Relaxed surfaces of MnGeRh2 (Fm-3m)

Miller indices refer to the conventional cell with roughly a = 6.0 Å. A slab's termination, or an adsorbate's site, needn't be the most stable one. Unless it was free, the lattice is the bulk crystal's, which may come from another functional.

A (110) slab (5 Ge, 5 Mn and 10 Rh atoms, net moment 23.4 μB), relaxed in r2SCAN:
20
Lattice="4.2683 0 0 0 6.0363 0 0 0 22.8766" pbc="T T F"
Mn 0 0 6.988
Ge 0 3.018 7.138
Rh 2.134 1.574 7.31
Rh 2.134 4.462 7.31
Ge 2.134 0 9.248
Rh 0 1.498 9.324
Rh 0 4.538 9.324
Mn 2.134 3.018 9.354
Mn 0 0 11.438
Rh 2.134 1.49 11.438
Ge 0 3.018 11.438
Rh 2.134 4.546 11.438
Mn 2.134 3.018 13.522
Ge 2.134 0 13.628
Rh 0 1.498 13.553
Rh 0 4.538 13.553
Rh 2.134 1.574 15.566
Rh 2.134 4.462 15.566
Ge 0 3.018 15.738
Mn 0 0 15.888

A (331) slab (16 Ge, 16 Mn and 32 Rh atoms, net moment 74.6 μB), relaxed in r2SCAN:
64
Lattice="4.2683 0 0 0 18.6051 0 0 0 25.4185" pbc="T T F"
Mn 0 18.566 7.224
Rh 0 7.687 7.772
Rh 2.134 17.073 7.76
Ge 2.134 6.362 7.885
Ge 0 15.615 7.86
Mn 2.134 3.351 8.286
Rh 0 4.914 8.357
Mn 0 12.691 8.367
Rh 2.134 14.264 8.353
Rh 0 1.897 8.985
Rh 2.134 11.212 9.027
Ge 2.134 0.548 9.132
Ge 0 9.786 9.135
Rh 2.134 8.349 9.638
Rh 0 17.615 9.678
Mn 0 6.852 10.009
Mn 2.134 16.145 10.037
Rh 2.134 5.356 10.298
Rh 0 14.664 10.329
Ge 0 3.896 10.59
Ge 2.134 13.187 10.583
Rh 2.134 2.463 10.97
Rh 0 11.756 10.97
Mn 0 0.981 11.343
Mn 2.134 10.284 11.343
Rh 0 8.841 11.677
Rh 2.134 18.134 11.683
Ge 2.134 7.342 11.984
Ge 0 16.621 12.042
Rh 0 5.87 12.382
Rh 2.134 15.152 12.403
Mn 2.134 4.419 12.703
Mn 0 13.697 12.715
Rh 0 2.963 13.016
Rh 2.134 12.246 13.037
Ge 2.134 1.494 13.377
Ge 0 10.773 13.435
Rh 2.134 9.275 13.741
Rh 0 18.586 13.736
Mn 0 7.831 14.076
Mn 2.134 17.135 14.076
Rh 2.134 6.36 14.448
Rh 0 15.653 14.448
Ge 0 4.928 14.836
Ge 2.134 14.22 14.829
Rh 2.134 3.451 15.09
Rh 0 12.759 15.121
Mn 0 1.97 15.381
Mn 2.134 11.264 15.409
Rh 2.134 0.501 15.741
Rh 0 9.766 15.781
Ge 2.134 8.33 16.284
Ge 0 17.567 16.286
Rh 0 6.903 16.391
Rh 2.134 16.218 16.434
Rh 0 3.852 17.066
Mn 2.134 5.425 17.051
Rh 2.134 13.201 17.061
Mn 0 14.765 17.132
Ge 0 11.753 17.534
Ge 2.134 2.501 17.558
Rh 2.134 10.429 17.646
Rh 0 1.043 17.659
Mn 2.134 18.155 18.194

A (111) slab (3 Ge, 3 Mn and 6 Rh atoms, net moment 13.5 μB), relaxed in r2SCAN with the first 4 atoms held:
12
Lattice="4.2683 0 0 -2.1341 3.6965 0 0 0 23.9239" pbc="T T F"
Rh 0 2.464 10.655
Ge 2.134 1.232 11.526
Rh 0 0 12.398
Mn 0 2.464 13.269
Rh 0 0 7.437
Ge 0 2.464 8.008
Rh 2.134 1.232 8.959
Mn 0 0 9.827
Rh 2.134 1.232 14.12
Ge 0 0 15.161
Rh 0 2.464 15.759
Mn 2.134 1.232 16.78

A (211) slab (9 Ge, 9 Mn and 18 Rh atoms, net moment 42.1 μB), relaxed in r2SCAN:
36
Lattice="4.2683 0 0 0 10.4552 0 0 0 24.1972" pbc="T T F"
Mn 0 0.083 7.097
Ge 0 5.273 7.33
Rh 0 7.818 7.339
Rh 0 2.751 7.42
Ge 2.134 1.794 8.244
Mn 2.134 7.002 8.282
Rh 2.134 9.688 8.413
Rh 2.134 4.441 8.467
Rh 0 0.902 9.638
Ge 0 8.749 9.59
Mn 0 3.517 9.72
Rh 0 6.121 9.697
Mn 2.134 0.016 10.83
Rh 2.134 7.835 10.849
Rh 2.134 2.614 10.891
Ge 2.134 5.232 10.882
Rh 0 9.576 12.044
Ge 0 1.743 12.099
Mn 0 6.97 12.099
Rh 0 4.365 12.153
Rh 2.134 0.871 13.306
Rh 2.134 6.105 13.349
Ge 2.134 8.708 13.316
Mn 2.134 3.469 13.367
Rh 0 7.819 14.5
Mn 0 10.423 14.477
Rh 0 2.583 14.559
Ge 0 5.191 14.607
Rh 2.134 9.499 15.73
Rh 2.134 4.252 15.785
Mn 2.134 6.938 15.915
Ge 2.134 1.691 15.953
Rh 0 0.734 16.777
Rh 0 6.122 16.858
Ge 0 8.667 16.868
Mn 0 3.403 17.101
